Orthorhombic BaSr3SnGe3 from first principles

BaSr3SnGe3 was built from Sr4SiGe3 (Pmm2; itself a constructed crystal) by replacing 25% of the Sr by Ba in an ordered pattern, then replacing Si by Sn.

r2SCAN: meta-GGA DFT (our DFT code), gave the structure
HSE06: hybrid DFT (our DFT code), relaxed for itself
PBEsol: plane-wave DFT (our DFT code), relaxed for itself

Computing times, on virtual CPUs of a shared Intel Xeon server
Method | k-points | One run
r2SCAN (our DFT code) | 9×8×3 | 3.4 min on 2 CPUs
PBEsol (our DFT code) | 9×8×3 | 3.3 min on 1 CPU
r2SCAN+SOC (our DFT code) | 9×8×3 | 2.8 min on 8 CPUs
MS-PBEl (VASP) | 9×8×3 | not given
HISS (our DFT code) | 7×7×3 | 2.4 min on 8 CPUs
HSE06 (our DFT code) | 7×7×3 | 3.8 min on 6 CPUs
One run is the wall time to compute the 8-atom cell from scratch, at fixed geometry with those k-points, plus any analysis of its bands, orbitals and charges, which differs between methods.

HSE06 tends to make a metal's bands too wide and its moments too large, so a GGA is often nearer to measurement. The density of states is a broadened average over interpolated bands, and can be 20% or more from the value at the Fermi level itself.

Formation energy (eV/atom): r2SCAN gives −0.719, HSE06 gives −0.649, PBEsol gives −0.661
Volume per atom (Å³): r2SCAN gives 31.60, HSE06 gives 31.68, PBEsol gives 30.46
Bulk modulus (GPa): HSE06 gives 37, PBEsol gives 38
Density of states at E_F (states/eV per atom): r2SCAN gives 0.30, HSE06 gives 0.27, PBEsol gives 0.37
Shear modulus (GPa): HSE06 gives 26, PBEsol gives 24
Debye temperature from elasticity (K): HSE06 gives 241, PBEsol gives 232

It has no band gap in r2SCAN. It has none in HISS or HSE06 either.

At 0 K, r2SCAN finds no imaginary vibration at the zone centre.

data_BaSr3SnGe3
_symmetry_space_group_name_H-M 'Pmm2'
_symmetry_Int_Tables_number 25
_cell_length_a 4.325
_cell_length_b 4.955
_cell_length_c 11.795
_cell_angle_alpha 90
_cell_angle_beta 90
_cell_angle_gamma 90
loop_
_atom_site_label
_atom_site_fract_x
_atom_site_fract_y
_atom_site_fract_z
Sn1 0.5 0.5 0.9226
Ge1 0 0 0.3019
Ge2 0 0.5 0.7762
Ge3 0.5 0 0.4368
Ba1 0 0 0.0085
Sr1 0 0.5 0.4992
Sr2 0.5 0 0.7183
Sr3 0.5 0.5 0.2411